Relaxed surfaces of InScHfO5 (Pnma)

Miller indices refer to the conventional cell with roughly a = 7.3 Å, b = 3.6 Å, c = 15.0 Å. A slab's termination, or an adsorbate's site, needn't be the most stable one. Unless it was free, the lattice is the bulk crystal's, which may come from another functional.

A (011) slab (12 Hf, 12 In, 60 O and 12 Sc atoms), relaxed in r2SCAN:
96
Lattice="7.4242 0 0 0 15.6002 0 0 0 24.9112" pbc="T T F"
O 2.568 7.627 7.259
O 1.144 15.428 7.259
O 6.348 6.476 7.716
O 4.788 14.276 7.716
Hf 0.702 7.681 7.947
Hf 3.01 15.481 7.947
O 4.305 1.443 8.013
In 4.431 7.257 8.031
O 6.831 9.243 8.013
In 6.706 15.057 8.031
O 0.769 3.542 9.031
O 2.944 11.342 9.031
Sc 6.612 4.931 9.22
O 0.957 6.122 9.234
Sc 4.524 12.731 9.22
O 2.755 13.922 9.234
O 4.177 5.631 9.381
O 6.959 13.431 9.381
O 2.574 0.745 9.714
Sc 2.372 4.648 9.657
O 1.138 8.545 9.714
Sc 1.341 12.448 9.657
O 6.46 0.639 9.773
O 4.676 8.44 9.773
Hf 4.568 1.856 9.957
Hf 6.569 9.656 9.957
In 0.739 1.892 10.307
O 5.879 3.315 10.337
In 2.973 9.692 10.307
O 5.257 11.115 10.337
O 3.126 3.105 10.697
O 0.586 10.905 10.697
O 6.517 5.815 11.081
O 4.619 13.615 11.081
Hf 0.863 7.042 11.235
Hf 2.849 14.842 11.235
In 4.516 6.728 11.321
In 6.62 14.529 11.321
O 1.858 5.283 11.5
O 1.854 13.083 11.5
O 1.009 0.131 11.635
O 4.389 0.66 11.586
O 2.703 7.931 11.635
O 6.747 8.46 11.586
O 0.661 2.822 12.242
O 3.051 10.622 12.242
Sc 6.315 4.03 12.298
Sc 4.821 11.83 12.298
Sc 2.603 3.77 12.613
Sc 1.109 11.57 12.613
O 4.373 4.978 12.669
O 6.763 12.779 12.669
O 0.677 7.14 13.325
O 4.721 7.669 13.276
O 3.035 14.94 13.325
O 6.415 15.47 13.276
O 5.57 2.517 13.411
O 5.566 10.317 13.411
In 0.804 1.072 13.59
In 2.908 8.872 13.59
Hf 4.575 0.758 13.676
Hf 6.561 8.558 13.676
O 2.805 1.985 13.83
O 0.907 9.785 13.83
O 6.838 4.696 14.215
O 4.298 12.496 14.215
O 2.167 4.485 14.574
In 4.451 5.908 14.605
O 1.545 12.285 14.574
In 6.685 13.708 14.605
Hf 0.856 5.944 14.954
Hf 2.856 13.745 14.954
O 2.748 7.161 15.138
O 0.964 14.961 15.138
O 6.287 7.055 15.198
O 4.85 14.855 15.198
Sc 6.084 3.152 15.255
Sc 5.053 10.952 15.255
O 0.465 2.17 15.531
O 3.247 9.97 15.531
O 4.669 1.678 15.678
Sc 2.9 2.87 15.691
O 6.467 9.478 15.678
Sc 0.812 10.67 15.691
O 4.481 4.258 15.88
O 6.656 12.058 15.88
In 0.719 0.543 16.88
O 0.593 6.358 16.898
In 2.994 8.343 16.88
O 3.119 14.158 16.898
Hf 4.414 0.12 16.964
Hf 6.722 7.92 16.964
O 2.636 1.324 17.195
O 1.076 9.124 17.195
O 6.28 0.173 17.653
O 4.856 7.973 17.653

A (013) slab (16 Hf, 16 In, 80 O and 16 Sc atoms), relaxed in r2SCAN:
128
Lattice="7.4242 0 0 0 18.5452 0 0 0 25.6661" pbc="T T F"
O 3.511 3.023 6.899
O 0.201 12.295 6.899
O 1.884 0.031 7.66
O 1.828 9.303 7.66
O 6.368 3.648 7.847
O 4.768 12.921 7.847
Hf 4.414 4.414 7.979
Hf 6.722 13.687 7.979
O 4.91 0.542 8.087
O 6.227 9.815 8.087
Hf 3.039 1.532 8.15
O 2.684 5.571 8.158
Hf 0.673 10.805 8.15
O 1.028 14.844 8.158
O 0.271 6.819 8.268
O 3.441 16.091 8.268
In 6.753 1.491 8.566
In 0.638 4.711 8.581
Sc 2.213 7.554 8.565
In 4.383 10.764 8.566
In 3.074 13.983 8.581
Sc 1.5 16.827 8.565
Sc 6.047 7.781 8.849
Sc 5.089 17.054 8.849
O 1.169 2.535 9.034
O 2.543 11.808 9.034
O 4.056 8.555 9.237
O 7.081 17.827 9.237
O 3.955 3.264 9.412
O 5.325 5.855 9.363
O 7.182 12.536 9.412
O 5.812 15.128 9.363
O 3.164 1.016 10.142
O 0.548 10.288 10.142
O 1.882 7.315 10.628
O 1.83 16.588 10.628
O 6.351 1.665 10.687
O 4.785 10.937 10.687
O 0.489 4.78 10.785
O 3.223 14.053 10.785
O 6.406 7.844 10.87
O 4.73 17.117 10.87
Hf 4.435 2.492 11.16
Hf 6.701 11.765 11.16
In 0.793 2.61 11.329
Sc 5.996 5.742 11.29
In 2.919 11.882 11.329
Sc 5.141 15.014 11.29
In 4.343 8.641 11.392
Hf 0.808 8.815 11.411
In 6.794 17.913 11.392
Hf 2.904 18.087 11.411
Sc 2.355 5.489 11.637
Sc 1.357 14.761 11.637
O 2.728 3.426 11.98
O 0.984 12.699 11.98
O 1.103 0.482 12.081
O 5.495 3.893 12.136
O 4.139 6.501 12.096
O 2.609 9.754 12.081
O 5.641 13.165 12.136
O 6.997 15.773 12.096
O 4.258 0.996 12.39
O 6.878 10.268 12.39
O 0.546 8.277 13.276
O 3.166 17.55 13.276
O 1.783 5.38 13.53
O 1.929 14.652 13.53
O 0.427 2.772 13.57
O 4.815 8.791 13.585
O 3.285 12.045 13.57
O 6.322 18.063 13.585
O 6.44 5.847 13.686
O 4.696 15.119 13.686
Sc 6.067 3.784 14.029
Sc 5.069 13.056 14.029
Hf 4.52 0.458 14.255
In 0.63 0.632 14.274
In 4.505 6.663 14.337
Hf 6.616 9.731 14.255
In 3.082 9.905 14.274
In 6.632 15.935 14.337
Sc 2.284 3.531 14.376
Sc 1.428 12.803 14.376
Hf 0.723 6.78 14.506
Hf 2.989 16.053 14.506
O 2.694 1.428 14.797
O 1.018 10.701 14.797
O 4.201 4.492 14.881
O 6.935 13.765 14.881
O 5.594 1.958 15.038
O 2.639 7.608 14.979
O 5.542 11.23 15.038
O 1.073 16.881 14.979
O 6.876 8.257 15.524
O 4.26 17.529 15.524
O 1.613 3.418 16.303
O 0.242 6.009 16.254
O 2.099 12.69 16.303
O 3.47 15.282 16.254
O 0.344 0.718 16.429
O 3.369 9.99 16.429
O 4.881 6.737 16.632
O 6.255 16.01 16.632
Sc 2.335 1.492 16.817
Sc 1.377 10.764 16.817
Sc 5.925 1.718 17.101
In 4.35 4.562 17.085
In 3.041 7.781 17.1
Sc 5.212 10.991 17.101
In 6.786 13.835 17.085
In 0.671 17.054 17.1
O 3.983 2.454 17.398
O 7.153 11.727 17.398
O 6.396 3.701 17.508
Hf 6.751 7.74 17.516
O 4.74 12.974 17.508
Hf 4.385 17.013 17.516
O 1.198 8.73 17.58
O 2.515 18.003 17.58
Hf 0.702 4.859 17.687
Hf 3.01 14.131 17.687
O 2.656 5.624 17.819
O 1.056 14.897 17.819
O 5.596 9.242 18.006
O 5.54 18.514 18.006
O 7.223 6.25 18.767
O 3.914 15.522 18.767

A (101) slab (8 Hf, 8 In, 40 O and 8 Sc atoms), relaxed in r2SCAN:
64
Lattice="3.5454 0 0 0 16.909 0 0 0 27.9405" pbc="T T F"
O 2.659 4.435 6.901
O 0.886 6.867 7.508
Hf 0.886 4.94 7.582
O 2.659 11.777 7.717
O 0.886 9.401 7.805
Sc 2.659 8.23 7.915
Hf 0.886 11.4 8.47
O 0.886 15.874 9.085
O 2.659 1.958 9.274
O 0.886 4.751 9.557
O 0.886 13.176 9.63
In 2.659 14.763 9.602
Sc 0.886 0.893 9.86
O 2.659 7.83 9.877
O 0.886 10.476 10.278
In 2.659 3.559 10.639
In 0.886 6.646 10.808
O 2.659 16.872 10.954
Sc 2.659 9.665 11.155
O 0.886 2.524 11.471
O 2.659 5.56 11.557
O 2.659 14.05 11.643
In 0.886 12.768 11.821
O 0.886 8.503 12.075
O 2.659 11.35 12.307
Hf 2.659 16.027 12.717
O 0.886 15.361 13.106
Sc 0.886 2.204 13.519
O 2.659 3.452 13.516
O 0.886 6.102 13.457
O 2.659 0.886 13.793
Hf 2.659 5.372 13.801
Hf 0.886 8.278 14.14
O 0.886 12.763 14.147
O 0.886 10.197 14.424
Sc 2.659 11.446 14.421
O 2.659 7.548 14.484
O 2.659 15.198 14.834
Hf 0.886 14.532 15.223
O 0.886 2.299 15.633
O 2.659 5.146 15.866
In 2.659 0.882 16.12
O 0.886 16.508 16.298
O 0.886 8.09 16.383
O 2.659 11.125 16.469
Sc 0.886 3.984 16.786
O 0.886 13.686 16.986
In 2.659 7.004 17.132
In 0.886 10.09 17.302
O 2.659 3.173 17.663
O 0.886 5.82 18.064
Sc 2.659 12.757 18.081
O 2.659 0.473 18.311
In 0.886 15.795 18.338
O 2.659 8.898 18.384
O 0.886 11.692 18.666
O 2.659 14.684 18.856
Hf 2.659 2.25 19.47
Sc 0.886 5.419 20.025
O 2.659 4.248 20.136
O 0.886 1.872 20.224
O 2.659 6.782 20.433
Hf 2.659 8.709 20.359
O 0.886 9.214 21.04

A (102) slab (8 Hf, 8 In, 40 O and 8 Sc atoms), relaxed in r2SCAN:
64
Lattice="3.5454 0 0 0 21.2432 0 0 0 26.3679" pbc="T T F"
O 2.659 20.496 7.627
O 0.886 17.572 8.316
O 2.659 13.379 8.434
Sc 0.886 19.59 8.481
O 2.659 3.028 8.634
In 2.659 1.023 8.662
O 0.886 11.126 9.12
In 2.659 16.705 9.217
Hf 0.886 13.211 9.264
O 0.886 0.335 9.647
O 0.886 8.659 9.622
Sc 2.659 10.062 9.559
O 2.659 6.248 9.677
O 0.886 15.283 9.767
O 2.659 19.096 9.793
Hf 0.886 6.845 10.32
Hf 2.659 3.899 10.376
O 0.886 4.689 10.697
O 2.659 2.117 11.226
O 0.886 12.856 11.24
O 2.659 16.754 11.384
O 2.659 10.209 11.578
Sc 0.886 0.937 11.653
Hf 2.659 18.965 11.752
In 0.886 15.58 11.934
O 2.659 20.983 12.24
O 0.886 7.366 12.286
O 0.886 18.487 12.343
Sc 2.659 12.368 12.431
In 0.886 9.546 12.738
O 2.659 4.55 12.85
O 2.659 14.389 12.791
O 0.886 11.504 13.518
O 0.886 1.665 13.576
In 2.659 6.508 13.63
Sc 0.886 3.685 13.937
O 2.659 18.81 14.025
O 2.659 8.688 14.081
O 0.886 16.314 14.128
In 2.659 0.473 14.434
Hf 0.886 18.332 14.616
Sc 2.659 15.117 14.714
O 0.886 5.845 14.79
O 0.886 20.543 14.984
O 2.659 3.198 15.128
O 0.886 13.937 15.142
O 2.659 11.365 15.671
Hf 2.659 9.209 16.048
Hf 0.886 12.155 15.992
O 2.659 0.771 16.6
O 0.886 18.201 16.575
O 2.659 7.395 16.746
O 0.886 9.806 16.691
O 2.659 15.719 16.72
Sc 0.886 5.991 16.808
Hf 2.659 2.843 17.104
O 2.659 4.928 17.248
In 0.886 20.592 17.15
O 0.886 13.026 17.734
In 0.886 15.031 17.706
O 0.886 2.674 17.933
Sc 2.659 17.707 17.887
O 2.659 19.725 18.051
O 0.886 16.801 18.741
